Relaxed structures: Im-3m Mo(100) on Pmc21 AlGaN2(010) [wurtzite (10-10)]

5 cells of Mo(100) on 3 of AlGaN2(010), with [001] along [100]; the film is strained by −0.2% and −3.0% in the plane and +1.1% along its normal. The learned potential PET-MAD placed the film on the substrate, for up to three pairs of terminations. DFT then relaxed up to 6 Å on each side of the interface, with the rest of the substrate held and the rest of the film rigid, and the same atoms of each slab alone.

The interface (Al24Ga24Mo40N48), relaxed in r2SCAN+rVV10:
136
Lattice="3.1415 0 0 0 15.2632 0 0 0 46.08" pbc="T T F"
N 0 1.965 6.713
N 0 7.053 6.713
N 0 12.14 6.713
Ga 3.141 0.17 6.927
Ga 3.141 5.258 6.927
Ga 3.141 10.345 6.927
Al 1.572 2.531 7.476
Al 1.572 7.619 7.476
Al 1.572 12.707 7.476
N 1.571 4.422 7.582
N 1.571 9.51 7.582
N 1.571 14.598 7.582
N 1.57 1.895 9.317
N 1.57 6.983 9.317
N 1.57 12.07 9.317
Al 1.571 0.012 9.401
Al 1.571 5.1 9.401
Al 1.571 10.187 9.401
Ga 3.141 2.53 10.245
N 3.141 4.499 10.227
Ga 3.141 7.618 10.245
N 3.141 9.587 10.227
Ga 3.141 12.706 10.245
N 3.141 14.674 10.227
Ga 0 0.002 12.085
N 0 1.963 12.114
Ga 0 5.09 12.085
N 0 7.051 12.114
Ga 0 10.178 12.085
N 0 12.139 12.114
Al 1.571 2.544 12.986
N 1.571 4.433 13.023
Al 1.571 7.632 12.986
N 1.571 9.52 13.023
Al 1.571 12.72 12.986
N 1.571 14.608 13.023
Al 1.571 0 14.788
N 1.571 1.889 14.751
Al 1.571 5.088 14.788
N 1.571 6.976 14.751
Al 1.571 10.176 14.788
N 1.571 12.064 14.751
Ga 0 2.546 15.689
N 0 4.507 15.66
Ga 0 7.634 15.689
N 0 9.595 15.66
Ga 0 12.722 15.689
N 0 14.683 15.66
Ga 0 0.002 17.52
N 0 1.963 17.549
Ga 0 5.09 17.52
N 0 7.051 17.549
Ga 0 10.178 17.52
N 0 12.139 17.549
Al 1.571 2.544 18.421
Al 1.571 7.632 18.421
Al 1.571 12.72 18.421
N 1.571 4.433 18.458
N 1.571 9.52 18.458
N 1.571 14.608 18.458
Al 1.571 0 20.223
N 1.571 1.889 20.186
Al 1.571 5.088 20.223
N 1.571 6.976 20.186
Al 1.571 10.176 20.223
N 1.571 12.064 20.186
Ga 0 2.546 21.124
N 0 4.507 21.095
Ga 0 7.634 21.124
N 0 9.595 21.095
Ga 0 12.722 21.124
N 0 14.683 21.095
Ga 3.125 10.195 22.922
Ga 0.014 0.009 22.968
N 0.013 1.967 22.995
Ga 3.139 5.07 22.962
N 3.14 7.03 22.968
N 3.138 12.145 22.971
Al 1.57 7.629 23.821
N 1.551 9.508 23.819
Al 1.569 12.738 23.844
Al 1.585 2.526 23.896
N 1.568 4.428 23.92
N 1.587 14.615 23.91
Al 1.518 10.182 25.543
N 1.589 7.031 25.595
N 1.556 12.035 25.564
N 1.611 1.805 25.656
Al 1.562 5.148 25.666
Al 1.614 15.173 25.722
N 3.09 9.725 26.497
Ga 0.059 2.518 26.644
N 0.002 4.511 26.56
Ga 0.033 7.733 26.586
Ga 3.13 12.458 26.648
N 0.047 14.485 26.624
Mo 1.95 10.291 28.322
Mo 1.514 14.018 28.326
Mo 2.071 4.489 28.391
Mo 1.701 1.528 28.59
Mo 1.665 7.332 28.681
Mo 0.121 12.093 29.691
Mo 0.161 2.961 30.037
Mo 0.15 9.027 30.009
Mo 0.174 5.951 30.105
Mo 0.101 15.179 30.055
Mo 1.709 10.615 31.526
Mo 1.695 13.605 31.542
Mo 1.706 1.409 31.682
Mo 1.72 4.462 31.663
Mo 1.728 7.545 31.705
Mo 0.134 12.104 33.101
Mo 0.154 2.936 33.199
Mo 0.148 6.003 33.208
Mo 0.148 9.078 33.158
Mo 0.128 15.133 33.168
Mo 1.71 1.418 34.791
Mo 1.71 4.47 34.791
Mo 1.71 7.523 34.791
Mo 1.71 10.576 34.791
Mo 1.71 13.628 34.791
Mo 0.141 2.944 36.348
Mo 0.141 5.997 36.348
Mo 0.141 9.05 36.348
Mo 0.141 12.102 36.348
Mo 0.141 15.155 36.348
Mo 1.713 1.417 38.022
Mo 1.713 4.47 38.022
Mo 1.713 7.522 38.022
Mo 1.713 10.575 38.022
Mo 1.713 13.628 38.022
Mo 0.149 2.946 39.419
Mo 0.149 5.999 39.419
Mo 0.149 9.051 39.419
Mo 0.149 12.104 39.419
Mo 0.149 15.157 39.419

The strained slab of Im-3m Mo(100) alone (Mo40), relaxed in r2SCAN+rVV10:
40
Lattice="3.1415 0 0 0 15.2632 0 0 0 24" pbc="T T F"
Mo 1.696 1.381 6.582
Mo 1.696 4.434 6.582
Mo 1.696 7.486 6.582
Mo 1.696 10.539 6.582
Mo 1.696 13.592 6.582
Mo 0.122 2.907 7.98
Mo 0.122 5.96 7.98
Mo 0.122 9.012 7.98
Mo 0.122 12.065 7.98
Mo 0.122 15.117 7.98
Mo 1.693 1.381 9.635
Mo 1.693 4.433 9.635
Mo 1.693 7.486 9.635
Mo 1.693 10.539 9.635
Mo 1.693 13.591 9.635
Mo 0.122 2.907 11.178
Mo 0.122 5.96 11.178
Mo 0.122 9.012 11.178
Mo 0.122 12.065 11.178
Mo 0.122 15.117 11.178
Mo 1.692 1.381 12.804
Mo 1.692 4.433 12.804
Mo 1.692 7.486 12.804
Mo 1.692 10.539 12.804
Mo 1.692 13.591 12.804
Mo 0.123 2.907 14.361
Mo 0.123 5.96 14.361
Mo 0.123 9.013 14.361
Mo 0.123 12.065 14.361
Mo 0.123 15.118 14.361
Mo 1.695 1.38 16.034
Mo 1.695 4.433 16.034
Mo 1.695 7.486 16.034
Mo 1.695 10.538 16.034
Mo 1.695 13.591 16.034
Mo 0.132 2.909 17.432
Mo 0.132 5.962 17.432
Mo 0.132 9.014 17.432
Mo 0.132 12.067 17.432
Mo 0.132 15.12 17.432
